Relaxed structures: P42/mnm SnO2(100) on P42/mnm MnF2(100)

1 cell of SnO2(100) on 1 of MnF2(100), with [001] along [001]; the film is strained by +2.6% and +1.8% in the plane and −2.8% along its normal. The learned potential PET-MAD placed the film on the substrate, for up to three pairs of terminations. DFT then relaxed up to 6 Å on each side of the interface, with the rest of the substrate held and the rest of the film rigid, and the same atoms of each slab alone.

The interface (16 F, 8 Mn, 16 O and 8 Sn atoms), relaxed in r2SCAN+rVV10:
48
Lattice="3.2897 0 0 0 4.8354 0 0 0 50.4" pbc="T T F"
F 0 1.47 6.518
Mn 1.645 2.418 7.466
F 0 3.366 8.414
F 1.645 0.948 8.936
Mn 0 0 9.884
F 1.645 3.887 10.832
F 0 1.47 11.354
Mn 1.645 2.418 12.302
F 0 3.366 13.25
F 1.645 0.948 13.771
Mn 0 0 14.719
F 1.645 3.887 15.668
F 0 1.47 16.189
Mn 1.645 2.418 17.137
F 0 3.366 18.085
F 1.645 0.948 18.607
Mn 0 0 19.555
F 1.645 3.891 20.501
F 0 1.481 21.005
Mn 1.645 2.419 21.954
F 0 3.356 22.918
F 1.645 0.886 23.35
Mn 0 0.018 24.344
F 1.645 3.782 25.305
O 0.001 1.46 25.761
Sn 1.646 2.244 26.718
O 0.001 3.22 27.601
O 1.645 0.756 28.108
Sn 0 4.679 29.021
O 1.645 3.765 29.934
O 0 1.357 30.395
Sn 1.645 2.259 31.318
O 3.289 3.144 32.259
O 1.645 0.725 32.687
Sn 0 4.677 33.628
O 1.645 3.79 34.567
O 0 1.374 34.998
Sn 1.645 2.259 35.939
O 3.289 3.144 36.879
O 1.645 0.725 37.307
Sn 0 4.677 38.249
O 1.646 3.774 39.169
O 3.287 1.351 39.639
Sn 1.642 2.263 40.555
O 3.286 3.195 41.456
O 1.642 0.865 42.023
Sn 3.285 4.614 42.901
O 1.641 4.048 43.925

The slab of P42/mnm MnF2(100) alone (16 F and 8 Mn atoms), relaxed in r2SCAN+rVV10:
24
Lattice="3.2897 0 0 0 4.8354 0 0 0 32" pbc="T T F"
F 0 1.47 6.59
Mn 1.645 2.418 7.538
F 0 3.366 8.486
F 1.645 0.948 9.008
Mn 0 0 9.956
F 1.645 3.887 10.904
F 0 1.47 11.425
Mn 1.645 2.418 12.373
F 0 3.366 13.322
F 1.645 0.948 13.843
Mn 0 0 14.791
F 1.645 3.887 15.739
F 0 1.47 16.261
Mn 1.645 2.418 17.209
F 0 3.366 18.157
F 1.645 0.948 18.678
Mn 0 0 19.627
F 1.645 3.877 20.575
F 0 1.454 21.103
Mn 1.645 2.399 22.046
F 0 3.373 22.967
F 1.644 0.994 23.575
Mn 3.289 4.757 24.488
F 1.644 4.051 25.404

The strained slab of P42/mnm SnO2(100) alone (16 O and 8 Sn atoms), relaxed in r2SCAN+rVV10:
24
Lattice="3.2897 0 0 0 4.8354 0 0 0 32" pbc="T T F"
O 0 1.594 6.872
Sn 1.645 2.173 7.889
O 0.001 3.271 8.76
O 1.645 0.764 9.333
Sn 0.001 4.662 10.234
O 1.645 3.748 11.147
O 0.001 1.338 11.614
Sn 1.646 2.241 12.534
O 0 3.126 13.475
O 1.646 0.707 13.903
Sn 0.001 4.659 14.845
O 1.646 3.772 15.783
O 0.001 1.357 16.215
Sn 1.646 2.241 17.155
O 0 3.126 18.095
O 1.646 0.707 18.523
Sn 0.001 4.659 19.465
O 1.646 3.756 20.385
O 3.288 1.333 20.855
Sn 1.643 2.245 21.771
O 3.287 3.178 22.672
O 1.643 0.847 23.239
Sn 3.286 4.597 24.117
O 1.642 4.03 25.141
